Relaxed structures: Fm-3m Ni(100) on R-3c Al2O3(01-12)

4 cells of Ni(100) on 1 of Al2O3(01-12), with [01-1] along [2-1-10]; the film is strained by +4.2% and −3.2% in the plane and −0.6% along its normal. The learned potential PET-MAD placed the film on the substrate, for up to three pairs of terminations. DFT then relaxed up to 6 Å on each side of the interface, with the rest of the substrate held and the rest of the film rigid, and the same atoms of each slab alone.

The interface (20 Al, 28 Ni and 30 O atoms), relaxed in r2SCAN+rVV10:
78
Lattice="4.7491 0 0 0 5.1145 0 0 0 43.2" pbc="T T F"
O 3.141 1.017 7.508
O 3.983 3.575 7.51
Al 4.614 0.123 7.917
Al 2.51 2.68 7.917
O 0.93 1.597 8.423
O 1.445 4.154 8.423
Al 2.357 0.474 9.198
Al 0.019 3.032 9.199
O 3.11 2.291 9.647
O 4.014 4.849 9.648
O 1.638 0.562 10.924
O 0.736 3.118 10.924
Al 2.376 2.348 11.31
Al 4.748 4.905 11.311
O 3.829 1.233 12.018
O 3.295 3.791 12.018
Al 2.375 0.119 12.726
Al 0 2.676 12.726
O 1.647 1.909 13.081
O 0.727 4.466 13.081
O 3.102 0.206 14.426
O 4.022 2.763 14.426
Al 2.375 1.996 14.782
Al 0 4.553 14.782
O 0.92 0.881 15.489
O 1.454 3.438 15.489
Al 0 2.323 16.198
Al 2.375 4.881 16.198
O 3.102 1.556 16.553
O 4.022 4.114 16.553
O 0.727 2.411 17.898
O 1.647 4.968 17.898
Al 2.375 1.643 18.253
Al 0 4.201 18.253
O 3.829 0.527 18.951
O 3.293 3.085 18.951
Al 0.002 1.966 19.66
Al 2.372 4.524 19.66
O 1.646 1.202 20.032
O 0.728 3.759 20.032
O 4.03 2.036 21.343
O 3.094 4.593 21.343
Al 2.389 1.279 21.73
Al 4.734 3.836 21.73
O 0.93 0.149 22.475
O 1.444 2.707 22.475
Al 4.735 1.628 23.137
Al 2.389 4.185 23.137
O 3.15 0.767 23.438
O 3.974 3.324 23.438
Ni 3.55 0.827 25.354
Ni 3.57 3.384 25.354
Ni 1.162 0.848 25.454
Ni 1.21 3.405 25.453
Ni 2.38 2.119 27.092
Ni 4.741 2.091 27.092
Ni 2.38 4.648 27.092
Ni 4.741 4.677 27.092
Ni 1.184 0.824 28.82
Ni 3.553 0.823 28.813
Ni 1.188 3.381 28.82
Ni 3.568 3.38 28.813
Ni 2.373 2.101 30.535
Ni 4.748 2.101 30.535
Ni 2.373 4.659 30.535
Ni 4.748 4.659 30.535
Ni 1.186 0.823 32.26
Ni 3.561 0.823 32.26
Ni 1.186 3.38 32.26
Ni 3.561 3.38 32.26
Ni 2.373 2.101 33.984
Ni 4.748 2.101 33.984
Ni 2.373 4.659 33.984
Ni 4.748 4.659 33.984
Ni 1.186 0.823 35.709
Ni 3.561 0.823 35.709
Ni 1.186 3.38 35.709
Ni 3.561 3.38 35.709

The slab of R-3c Al2O3(01-12) alone (20 Al and 30 O atoms), relaxed in r2SCAN+rVV10:
50
Lattice="4.7491 0 0 0 5.1145 0 0 0 30.24" pbc="T T F"
O 3.141 1.017 7.145
O 3.983 3.575 7.146
Al 4.614 0.123 7.553
Al 2.51 2.68 7.554
O 0.93 1.597 8.059
O 1.445 4.154 8.06
Al 2.357 0.474 8.834
Al 0.019 3.032 8.835
O 3.11 2.291 9.284
O 4.014 4.849 9.285
O 1.638 0.562 10.56
O 0.736 3.118 10.561
Al 2.376 2.348 10.946
Al 4.748 4.905 10.947
O 3.829 1.233 11.654
O 3.295 3.791 11.654
Al 2.375 0.119 12.362
Al 0 2.676 12.362
O 1.647 1.909 12.718
O 0.727 4.466 12.718
O 3.102 0.206 14.063
O 4.022 2.763 14.063
Al 2.375 1.996 14.418
Al 0 4.553 14.418
O 0.92 0.881 15.126
O 1.454 3.438 15.126
Al 0 2.323 15.834
Al 2.375 4.881 15.834
O 3.102 1.556 16.189
O 4.022 4.114 16.189
O 0.727 2.411 17.535
O 1.647 4.968 17.535
Al 2.375 1.643 17.89
Al 0 4.201 17.89
O 3.829 0.527 18.583
O 3.295 3.084 18.584
Al 0 1.968 19.296
Al 2.375 4.525 19.296
O 1.641 1.2 19.688
O 0.734 3.757 19.688
O 4.015 2.021 20.961
O 3.108 4.578 20.961
Al 2.359 1.283 21.411
Al 0.016 3.84 21.411
O 0.929 0.165 22.179
O 1.445 2.722 22.178
Al 4.615 1.639 22.693
Al 2.509 4.196 22.693
O 3.139 0.747 23.098
O 3.985 3.304 23.098

The strained slab of Fm-3m Ni(100) alone (28 Ni atoms), relaxed in r2SCAN+rVV10:
28
Lattice="4.7491 0 0 0 5.1145 0 0 0 24" pbc="T T F"
Ni 1.185 0.819 6.881
Ni 3.56 0.819 6.881
Ni 1.185 3.376 6.881
Ni 3.56 3.376 6.881
Ni 2.373 2.097 8.537
Ni 4.747 2.097 8.537
Ni 2.373 4.655 8.537
Ni 4.747 4.655 8.537
Ni 1.185 0.819 10.278
Ni 3.56 0.819 10.278
Ni 1.185 3.376 10.278
Ni 3.56 3.376 10.278
Ni 2.373 2.097 12
Ni 4.747 2.097 12
Ni 2.373 4.655 12
Ni 4.747 4.655 12
Ni 1.185 0.819 13.724
Ni 3.56 0.819 13.724
Ni 1.185 3.376 13.724
Ni 3.56 3.376 13.724
Ni 2.373 2.097 15.449
Ni 4.747 2.097 15.449
Ni 2.373 4.655 15.449
Ni 4.747 4.655 15.449
Ni 1.185 0.819 17.173
Ni 3.56 0.819 17.173
Ni 1.185 3.376 17.173
Ni 3.56 3.376 17.173
